Relaxed surfaces of Sr2PdO3 (C2/c)

Miller indices refer to the conventional cell with roughly a = 13.4 Å, b = 3.5 Å, c = 7.9 Å, beta = 107.3°. A slab's termination, or an adsorbate's site, needn't be the most stable one. Unless it was free, the lattice is the bulk crystal's, which may come from another functional.

A (100) slab (12 O, 4 Pd and 8 Sr atoms), relaxed in r2SCAN:
24
Lattice="3.5583 0 0 0 7.9225 0 0 0 25.9532" pbc="T T F"
O 3.557 0 7.701
O 0.001 3.961 7.701
Sr 1.658 1.98 7.854
Sr 1.9 5.941 7.854
O 3.237 1.98 9.71
O 0.321 5.941 9.71
Pd 0 3.96 9.751
Pd 0 7.922 9.751
Sr 1.69 1.981 11.662
Sr 1.868 5.943 11.662
O 3.554 3.96 11.824
O 0.004 7.921 11.824
O 1.775 1.982 14.13
O 1.783 5.943 14.13
Sr 3.469 3.96 14.291
Sr 0.089 7.921 14.291
O 2.1 0 16.243
Pd 1.779 1.981 16.202
O 1.458 3.962 16.243
Pd 1.779 5.942 16.202
Sr 0.121 0 18.099
Sr 3.438 3.962 18.099
O 1.781 1.98 18.253
O 1.778 5.942 18.253
